Relaxed surfaces of GaCuCd6Mg24S32 (P-43m)

Miller indices refer to the conventional cell with roughly a = 11.3 Å. A slab's termination, or an adsorbate's site, needn't be the most stable one. Unless it was free, the lattice is the bulk crystal's, which may come from another functional.

A (110) slab (12 Cd, 2 Cu, 2 Ga, 48 Mg and 64 S atoms), relaxed in r2SCAN with the first 64 atoms held:
128
Lattice="11.3619 0 0 0 16.0682 0 0 0 28.6136" pbc="T T F"
Ga 0 0 11.296
Cd 5.681 0 11.296
S 10.028 1.886 11.296
S 4.238 2.08 11.296
Mg 0.036 4.017 11.296
Mg 5.664 4.106 11.296
S 9.91 5.94 11.296
S 4.32 6.109 11.296
Cd 0 8.034 11.296
Cu 5.681 8.034 11.296
S 4.32 9.959 11.296
S 9.91 10.128 11.296
Mg 5.664 11.963 11.296
Mg 0.036 12.051 11.296
S 4.238 13.988 11.296
S 10.028 14.182 11.296
S 1.333 0 13.181
S 7.162 3.996 13.239
Mg 2.903 6.058 13.248
S 7.042 8.034 13.22
Mg 2.903 10.01 13.248
S 7.162 12.072 13.239
Mg 2.841 2.034 13.279
Mg 8.521 1.984 13.33
S 1.471 4.037 13.252
Mg 8.459 6.082 13.272
Mg 8.459 9.986 13.272
S 1.471 12.031 13.252
Mg 2.841 14.034 13.279
Mg 8.521 14.085 13.33
S 7.124 0 13.376
S 1.452 8.034 13.39
Mg 5.698 8.034 15.224
Mg 11.326 0 15.313
S 4.2 1.944 15.292
S 9.891 1.956 15.332
Cd 0 4.017 15.313
Cd 5.681 4.017 15.313
S 4.2 6.09 15.333
S 9.891 6.078 15.293
Mg 11.326 8.034 15.312
S 4.2 9.978 15.333
S 9.891 9.99 15.293
Cd 0 12.051 15.313
Cd 5.681 12.051 15.313
S 4.2 14.124 15.292
S 9.891 14.112 15.332
Mg 5.698 0 15.401
S 1.452 0 17.236
S 7.124 8.034 17.249
Mg 2.841 6 17.346
Mg 8.521 6.051 17.296
Mg 8.521 10.018 17.296
Mg 2.841 10.068 17.346
S 7.042 0 17.405
Mg 2.903 1.976 17.378
Mg 8.459 1.952 17.353
S 1.471 3.997 17.373
S 7.162 4.038 17.386
S 1.333 8.034 17.444
S 7.162 12.031 17.386
S 1.471 12.071 17.373
Mg 2.903 14.092 17.378
Mg 8.459 14.116 17.353
S 4.085 1.935 7.214
S 9.895 1.959 7.163
S 4.167 6.1 7.205
S 9.765 6.101 7.163
S 4.167 9.968 7.205
S 9.765 9.967 7.163
S 4.085 14.133 7.214
S 9.895 14.109 7.163
Mg 5.358 0 7.628
Mg 11.093 0 7.616
Cd 11.019 4.086 7.644
Mg 11.037 8.034 7.612
Cd 11.019 11.982 7.644
Cd 5.312 4.017 7.693
Cd 5.312 12.051 7.693
Mg 5.415 8.034 7.796
S 7.163 0 9.215
Mg 8.567 1.989 9.176
Mg 8.492 6.069 9.245
S 1.455 8.034 9.22
Mg 8.492 10 9.245
Mg 8.567 14.08 9.176
Mg 2.847 2.043 9.277
S 1.485 4.046 9.344
Mg 2.921 6.066 9.29
Mg 2.921 10.002 9.29
S 1.485 12.022 9.344
Mg 2.847 14.025 9.277
S 1.369 0 9.442
S 7.189 3.976 9.361
S 7.116 8.034 9.44
S 7.189 12.092 9.361
S 4.36 1.916 19.313
S 9.89 2.058 19.34
S 4.249 5.986 19.341
S 10.051 6.122 19.3
Ga 11.355 8.034 19.33
S 10.051 9.946 19.3
S 4.249 10.082 19.341
S 9.89 14.011 19.34
S 4.36 14.152 19.313
Cd 0.051 0 19.428
Mg 5.672 3.948 19.389
Mg 0.044 3.958 19.393
Cd 5.763 8.034 19.426
Mg 0.044 12.111 19.393
Mg 5.672 12.12 19.389
Cu 5.872 0 19.457
Mg 8.054 1.924 20.936
Mg 2.472 5.96 20.926
Mg 2.472 10.108 20.926
Mg 8.054 14.144 20.936
Mg 2.644 1.973 20.967
Mg 8.26 6.019 20.999
Mg 8.26 10.049 20.999
Mg 2.644 14.095 20.967
S 1.235 8.034 21.226
S 1.368 3.964 21.413
S 7.073 4.046 21.366
S 7.073 12.022 21.366
S 1.368 12.105 21.413
S 1.449 0 21.51
S 6.89 0 21.52
S 7.169 8.034 21.523

A (110) slab (12 Cd, 2 Cu, 2 Ga, 48 Mg and 64 S atoms), relaxed in r2SCAN with the first 64 atoms held:
128
Lattice="11.3619 0 0 0 16.0682 0 0 0 28.5624" pbc="T T F"
S 1.452 0 11.244
Mg 8.521 6.051 11.304
S 7.124 8.034 11.258
Mg 8.521 10.018 11.304
S 7.042 0 11.414
Mg 2.903 1.976 11.386
Mg 8.459 1.952 11.362
S 1.471 3.997 11.382
S 7.162 4.038 11.395
Mg 2.841 6 11.355
Mg 2.841 10.068 11.355
S 7.162 12.031 11.395
S 1.471 12.071 11.382
Mg 2.903 14.092 11.386
Mg 8.459 14.116 11.362
S 1.333 8.034 11.453
Cd 0 0 13.338
Cu 5.681 0 13.338
S 4.32 1.925 13.338
S 9.91 2.094 13.338
Mg 5.664 3.928 13.338
Mg 0.036 4.017 13.338
S 4.238 5.954 13.338
S 10.028 6.148 13.338
Ga 0 8.034 13.338
Cd 5.681 8.034 13.338
S 10.028 9.92 13.338
S 4.238 10.114 13.338
Mg 0.036 12.052 13.338
Mg 5.664 12.14 13.338
S 9.91 13.974 13.338
S 4.32 14.143 13.338
S 1.333 8.034 15.224
S 7.042 0 15.263
Mg 2.903 1.976 15.29
Mg 8.459 1.952 15.315
S 1.471 3.997 15.295
S 7.162 4.038 15.282
Mg 2.841 6 15.322
Mg 2.841 10.068 15.322
S 7.162 12.031 15.282
S 1.471 12.071 15.295
Mg 2.903 14.092 15.29
Mg 8.459 14.116 15.315
S 1.452 0 15.432
Mg 8.521 6.051 15.372
S 7.124 8.034 15.419
Mg 8.521 10.018 15.372
Mg 5.698 0 17.267
S 9.891 1.956 17.336
S 4.2 6.09 17.335
S 4.2 9.978 17.335
S 9.891 14.112 17.336
Mg 11.326 0 17.355
S 4.2 1.944 17.376
Cd 0 4.017 17.355
Cd 5.681 4.017 17.355
S 9.891 6.078 17.375
Mg 5.698 8.034 17.444
Mg 11.326 8.034 17.356
S 9.891 9.99 17.375
Cd 0 12.051 17.355
Cd 5.681 12.051 17.355
S 4.2 14.124 17.376
S 1.426 3.998 7.101
S 7.096 4.024 7.114
S 7.096 12.044 7.114
S 1.426 12.07 7.101
S 1.319 0 7.219
S 7.027 8.034 7.225
S 6.966 0 7.262
S 1.339 8.034 7.312
Mg 2.535 1.975 7.644
Mg 2.514 6.013 7.644
Mg 8.211 6.033 7.629
Mg 8.211 10.035 7.629
Mg 2.514 10.055 7.644
Mg 2.535 14.093 7.644
Mg 8.172 1.983 7.651
Mg 8.172 14.085 7.651
Mg 11.354 0 9.248
Cd 0.062 3.963 9.22
Cd 5.741 4.018 9.241
Mg 5.682 8.034 9.233
Cd 0.062 12.105 9.22
Cd 5.741 12.05 9.241
S 4.243 1.974 9.329
S 9.883 1.957 9.341
S 9.931 6.048 9.321
S 4.213 6.083 9.343
Mg 11.328 8.034 9.285
S 4.213 9.985 9.343
S 9.931 10.02 9.321
S 4.243 14.094 9.329
S 9.883 14.111 9.341
Mg 5.714 0 9.359
S 7.122 0 19.301
Mg 8.497 1.99 19.348
S 1.43 8.034 19.269
Mg 8.497 14.078 19.348
S 1.425 0 19.408
S 1.525 4.064 19.389
S 7.091 8.034 19.418
S 1.525 12.004 19.389
Mg 2.91 2.085 19.457
S 7.16 3.994 19.458
Mg 2.954 6.123 19.489
Mg 8.481 6.067 19.475
Mg 2.954 9.945 19.489
Mg 8.481 10.001 19.475
S 7.16 12.074 19.458
Mg 2.91 13.983 19.457
Ga 11.045 0 20.797
Cu 5.258 8.034 20.785
Cd 5.294 0 21.021
Mg 11.16 4.023 21.002
Cd 10.994 8.034 21.023
Mg 11.16 12.046 21.002
Mg 5.352 4.126 21.078
Mg 5.352 11.942 21.078
S 10.028 1.864 21.351
S 10.028 14.204 21.351
S 4.157 2.098 21.512
S 9.854 5.905 21.497
S 4.26 6.135 21.45
S 4.26 9.933 21.45
S 9.854 10.163 21.497
S 4.157 13.97 21.512
